Relaxed structures from a DFT study of CH2NC adsorbed on Ni-terminated δ-Ni2Si(100) (axes b < a < c)

They can include metastable forms and reference structures, such as a clean host or a free molecule. Learned potentials proposed many of the starting structures, and made any amorphous part.

A slab (C2H2NNi48Si24), relaxed in rev-vdW-DF2 with the first 32 atoms held:
77
Lattice="10.2355 0 0 -0.551 10.2207 0 0 0 22.5" pbc="T T F"
Ni 0.311 1.679 6
Ni 7.85 4.234 6
Ni 5.154 6.789 6
Ni 2.457 9.344 6
Ni 4.737 0.949 6.646
Ni 2.041 3.504 6.646
Ni 9.58 6.059 6.646
Ni 6.883 8.614 6.646
Si 9.008 0.055 6.872
Si 6.311 2.61 6.872
Si 3.615 5.165 6.872
Si 0.918 7.72 6.872
Si 2.542 1.332 7.232
Si -0.155 3.887 7.232
Si 7.384 6.443 7.232
Si 4.687 8.998 7.232
Ni 8.507 2.226 7.459
Ni 5.81 4.782 7.459
Ni 3.114 7.337 7.459
Ni 0.417 9.892 7.459
Ni 6.777 0.401 8.104
Ni 4.081 2.956 8.104
Ni 1.384 5.511 8.104
Ni 8.923 8.067 8.104
Ni 0.762 2.154 8.508
Ni 8.3 4.709 8.508
Ni 5.604 7.264 8.508
Ni 2.907 9.819 8.508
Ni 9.268 0.329 9.154
Ni 6.571 2.884 9.154
Ni 3.874 5.439 9.154
Ni 1.178 7.994 9.154
Si 5.003 1.216 9.324
Si 2.295 3.775 9.299
Si 9.83 6.335 9.324
Si 7.14 8.888 9.345
Si 8.737 2.463 9.79
Si 6.034 5.012 9.792
Si 3.336 7.569 9.792
Si 0.643 10.132 9.79
Ni 2.781 1.577 9.904
Ni 0.073 4.138 9.914
Ni 7.611 6.691 9.919
Ni 4.919 9.24 9.925
Ni 7.204 0.837 10.538
Ni 9.333 8.514 10.536
Ni 4.497 3.368 10.579
Ni 1.772 5.947 10.559
Ni 7.894 4.277 11.047
Ni 5.192 6.827 11.037
Ni 2.496 9.374 11.05
Ni 0.369 1.732 11.052
Ni 2.025 3.494 11.512
Ni 9.562 6.045 11.544
Ni 4.723 0.931 11.55
Ni 6.857 8.59 11.577
Si 3.553 5.093 12.127
Si 2.54 1.308 12.219
Ni 8.5 2.2 12.212
Si 6.263 2.539 12.242
Si -0.151 3.896 12.246
Ni 5.79 4.757 12.222
Si 7.372 6.423 12.249
Ni 3.094 7.307 12.23
Ni 0.386 9.87 12.221
Si 0.852 7.654 12.254
Si 4.667 8.988 12.256
Si 8.383 10.2 12.283
Ni 6.737 0.368 12.896
Ni 8.89 8.021 12.889
Ni 4.055 2.892 12.979
Ni 1.341 5.512 12.989
C 3.304 3.466 14.548
C 1.569 5.229 14.959
N 2.506 4.181 15.051
H 0.615 4.952 15.427
H 1.971 6.142 15.424

A slab (C2H2NNi48Si24), relaxed in rev-vdW-DF2 with the first 32 atoms held:
77
Lattice="10.2355 0 0 -0.551 10.2207 0 0 0 22.5" pbc="T T F"
Ni 0.311 1.679 6
Ni 7.85 4.234 6
Ni 5.154 6.789 6
Ni 2.457 9.344 6
Ni 4.737 0.949 6.646
Ni 2.041 3.504 6.646
Ni 9.58 6.059 6.646
Ni 6.883 8.614 6.646
Si 9.008 0.055 6.872
Si 6.311 2.61 6.872
Si 3.615 5.165 6.872
Si 0.918 7.72 6.872
Si 2.542 1.332 7.232
Si -0.155 3.887 7.232
Si 7.384 6.443 7.232
Si 4.687 8.998 7.232
Ni 8.507 2.226 7.459
Ni 5.81 4.782 7.459
Ni 3.114 7.337 7.459
Ni 0.417 9.892 7.459
Ni 6.777 0.401 8.104
Ni 4.081 2.956 8.104
Ni 1.384 5.511 8.104
Ni 8.923 8.067 8.104
Ni 0.762 2.154 8.508
Ni 8.3 4.709 8.508
Ni 5.604 7.264 8.508
Ni 2.907 9.819 8.508
Ni 9.268 0.329 9.154
Ni 6.571 2.884 9.154
Ni 3.874 5.439 9.154
Ni 1.178 7.994 9.154
Si 4.999 1.214 9.323
Si 2.297 3.772 9.3
Si 9.832 6.339 9.324
Si 7.143 8.886 9.345
Si 8.735 2.465 9.79
Si 6.03 5.016 9.791
Si 3.332 7.572 9.793
Si 0.641 10.134 9.79
Ni 2.78 1.573 9.913
Ni 0.077 4.139 9.904
Ni 7.614 6.686 9.925
Ni 4.923 9.237 9.918
Ni 7.202 0.834 10.536
Ni 9.335 8.517 10.538
Ni 4.495 3.367 10.559
Ni 1.773 5.949 10.579
Ni 7.877 4.274 11.05
Ni 5.189 6.83 11.037
Ni 2.497 9.389 11.047
Ni 0.361 1.739 11.052
Ni 4.725 0.929 11.542
Ni 2.031 3.487 11.511
Ni 9.562 6.044 11.549
Ni 6.86 8.586 11.577
Si 3.545 5.098 12.129
Si 2.55 1.335 12.245
Ni 8.486 2.193 12.221
Si -0.18 3.884 12.219
Ni 5.78 4.76 12.231
Ni 3.09 7.314 12.222
Si 0.85 7.668 12.242
Si 4.668 8.984 12.248
Ni 0.39 9.883 12.213
Si 6.249 2.54 12.253
Si 7.375 6.421 12.255
Si 8.384 10.196 12.283
Ni 6.733 0.365 12.889
Ni 8.892 8.024 12.896
Ni 4.083 2.91 12.987
Ni 1.32 5.482 12.98
C 1.931 4.759 14.547
C 3.782 3.117 14.957
N 2.687 3.999 15.05
H 3.552 2.149 15.422
H 4.671 3.561 15.426

A slab (C2H2NNi48Si24), relaxed in rev-vdW-DF2 with the first 32 atoms held:
77
Lattice="10.2355 0 0 -0.551 10.2207 0 0 0 22.5" pbc="T T F"
Ni 0.311 1.679 6
Ni 7.85 4.234 6
Ni 5.154 6.789 6
Ni 2.457 9.344 6
Ni 4.737 0.949 6.646
Ni 2.041 3.504 6.646
Ni 9.58 6.059 6.646
Ni 6.883 8.614 6.646
Si 9.008 0.055 6.872
Si 6.311 2.61 6.872
Si 3.615 5.165 6.872
Si 0.918 7.72 6.872
Si 2.542 1.332 7.232
Si -0.155 3.887 7.232
Si 7.384 6.443 7.232
Si 4.687 8.998 7.232
Ni 8.507 2.226 7.459
Ni 5.81 4.782 7.459
Ni 3.114 7.337 7.459
Ni 0.417 9.892 7.459
Ni 6.777 0.401 8.104
Ni 4.081 2.956 8.104
Ni 1.384 5.511 8.104
Ni 8.923 8.067 8.104
Ni 0.762 2.154 8.508
Ni 8.3 4.709 8.508
Ni 5.604 7.264 8.508
Ni 2.907 9.819 8.508
Ni 9.268 0.329 9.154
Ni 6.571 2.884 9.154
Ni 3.874 5.439 9.154
Ni 1.178 7.994 9.154
Si 7.124 8.883 9.25
Si 4.993 1.218 9.379
Si 2.302 3.777 9.351
Si 9.846 6.328 9.371
Si 8.737 2.478 9.771
Si 6.03 5.021 9.795
Si 3.33 7.571 9.78
Si 0.66 10.122 9.789
Ni 2.78 1.583 9.928
Ni 0.075 4.128 9.935
Ni 7.622 6.694 9.89
Ni 4.914 9.242 9.943
Ni 7.17 0.887 10.55
Ni 4.516 3.373 10.546
Ni 1.765 5.919 10.518
Ni 9.351 8.486 10.574
Ni 0.39 1.73 11.034
Ni 7.902 4.307 11.022
Ni 2.532 9.408 11.048
Ni 5.171 6.833 11.077
Ni 6.844 8.62 11.439
Ni 4.78 0.872 11.649
Ni 2.045 3.49 11.584
Ni 9.524 6.089 11.629
Si 9.047 0.079 11.903
Ni 2.991 7.28 12.133
Ni 8.515 2.267 12.191
Ni 5.802 4.733 12.227
Si 7.327 6.444 12.189
Ni 0.433 9.86 12.237
Si 2.574 1.314 12.262
Si 6.259 2.513 12.305
Si -0.143 3.908 12.263
Si 3.567 5.099 12.284
Si 4.618 8.903 12.348
Si 0.78 7.647 12.374
Ni 6.968 0.356 12.923
Ni 4.066 2.919 12.912
Ni 1.359 5.477 12.913
Ni 8.709 8.161 13.01
C 7.398 8.8 14.062
C 4.941 8.696 14.312
N 6.295 9.235 14.421
H 4.908 7.648 14.649
H 4.241 9.317 14.884

A slab (C2H2NNi48Si24), relaxed in rev-vdW-DF2 with the first 32 atoms held:
77
Lattice="10.2355 0 0 -0.551 10.2207 0 0 0 22.5" pbc="T T F"
Ni 0.311 1.679 6
Ni 7.85 4.234 6
Ni 5.154 6.789 6
Ni 2.457 9.344 6
Ni 4.737 0.949 6.646
Ni 2.041 3.504 6.646
Ni 9.58 6.059 6.646
Ni 6.883 8.614 6.646
Si 9.008 0.055 6.872
Si 6.311 2.61 6.872
Si 3.615 5.165 6.872
Si 0.918 7.72 6.872
Si 2.542 1.332 7.232
Si -0.155 3.887 7.232
Si 7.384 6.443 7.232
Si 4.687 8.998 7.232
Ni 8.507 2.226 7.459
Ni 5.81 4.782 7.459
Ni 3.114 7.337 7.459
Ni 0.417 9.892 7.459
Ni 6.777 0.401 8.104
Ni 4.081 2.956 8.104
Ni 1.384 5.511 8.104
Ni 8.923 8.067 8.104
Ni 0.762 2.154 8.508
Ni 8.3 4.709 8.508
Ni 5.604 7.264 8.508
Ni 2.907 9.819 8.508
Ni 9.268 0.329 9.154
Ni 6.571 2.884 9.154
Ni 3.874 5.439 9.154
Ni 1.178 7.994 9.154
Si 4.991 1.208 9.294
Si 2.288 3.783 9.33
Si 9.834 6.338 9.361
Si 7.146 8.873 9.36
Si 6.061 5.048 9.71
Si 8.743 2.473 9.777
Si 3.352 7.578 9.799
Si 0.648 10.134 9.79
Ni 2.786 1.597 9.899
Ni 0.076 4.142 9.944
Ni 4.918 9.233 9.943
Ni 7.62 6.692 9.964
Ni 7.226 0.772 10.535
Ni 1.788 5.975 10.533
Ni 9.345 8.505 10.539
Ni 4.519 3.495 10.574
Ni 0.384 1.736 11.019
Ni 7.805 4.295 11.059
Ni 5.205 6.666 11.119
Ni 2.497 9.416 11.055
Ni 4.709 0.968 11.517
Ni 2.042 3.491 11.57
Ni 9.548 6.027 11.595
Ni 6.811 8.58 11.598
Si 6.313 2.584 11.829
Si 2.515 1.325 12.231
Ni 8.522 2.192 12.165
Si 3.568 5.133 12.165
Ni 3.084 7.348 12.204
Ni 0.363 9.875 12.216
Si -0.158 3.877 12.281
Si 7.345 6.401 12.309
Si 0.836 7.656 12.282
Si 4.663 9.028 12.284
Si 8.341 10.18 12.287
Ni 5.801 4.703 12.675
Ni 1.374 5.48 12.888
Ni 8.867 8.023 12.894
Ni 6.694 0.47 12.963
Ni 4.028 2.941 12.955
C 5.613 3.577 14.145
N 5.677 2.499 14.688
C 6.231 1.208 14.787
H 5.542 0.529 15.304
H 7.191 1.264 15.327

A slab (C2H2NNi48Si24), relaxed in rev-vdW-DF2 with the first 32 atoms held:
77
Lattice="10.2355 0 0 -0.551 10.2207 0 0 0 22.5" pbc="T T F"
Ni 0.311 1.679 6
Ni 7.85 4.234 6
Ni 5.154 6.789 6
Ni 2.457 9.344 6
Ni 4.737 0.949 6.646
Ni 2.041 3.504 6.646
Ni 9.58 6.059 6.646
Ni 6.883 8.614 6.646
Si 9.008 0.055 6.872
Si 6.311 2.61 6.872
Si 3.615 5.165 6.872
Si 0.918 7.72 6.872
Si 2.542 1.332 7.232
Si -0.155 3.887 7.232
Si 7.384 6.443 7.232
Si 4.687 8.998 7.232
Ni 8.507 2.226 7.459
Ni 5.81 4.782 7.459
Ni 3.114 7.337 7.459
Ni 0.417 9.892 7.459
Ni 6.777 0.401 8.104
Ni 4.081 2.956 8.104
Ni 1.384 5.511 8.104
Ni 8.923 8.067 8.104
Ni 0.762 2.154 8.508
Ni 8.3 4.709 8.508
Ni 5.604 7.264 8.508
Ni 2.907 9.819 8.508
Ni 9.268 0.329 9.154
Ni 6.571 2.884 9.154
Ni 3.874 5.439 9.154
Ni 1.178 7.994 9.154
Si 4.99 1.228 9.325
Si 2.301 3.775 9.346
Si 9.841 6.324 9.322
Si 7.14 8.883 9.299
Si 8.725 2.462 9.793
Si 6.034 5.023 9.79
Si 3.341 7.575 9.791
Si 0.637 10.126 9.791
Ni 2.772 1.576 9.925
Ni 0.081 4.126 9.918
Ni 7.622 6.683 9.912
Ni 4.919 9.25 9.903
Ni 4.493 3.405 10.538
Ni 1.809 5.944 10.536
Ni 7.166 0.839 10.58
Ni 9.337 8.477 10.558
Ni 0.347 1.719 11.038
Ni 7.89 4.278 11.047
Ni 2.484 9.384 11.05
Ni 5.204 6.849 11.052
Ni 9.567 6.038 11.542
Ni 6.874 8.598 11.511
Ni 4.72 0.933 11.55
Ni 2.018 3.475 11.577
Si 8.387 10.208 12.129
Ni 8.483 2.203 12.223
Si 6.243 2.557 12.244
Si -0.174 3.873 12.248
Ni 5.784 4.772 12.213
Si 7.392 6.445 12.244
Ni 3.093 7.303 12.221
Si 4.663 8.993 12.218
Ni 0.387 9.87 12.231
Si 2.532 1.31 12.256
Si 3.542 5.085 12.284
Si 0.856 7.65 12.25
Ni 4.049 2.913 12.897
Ni 1.34 5.475 12.889
Ni 6.714 0.368 12.98
Ni 8.925 8.019 12.986
C 6.773 9.863 14.547
C 8.626 8.224 14.956
N 7.527 9.102 15.05
H 8.401 7.255 15.421
H 9.513 8.673 15.424
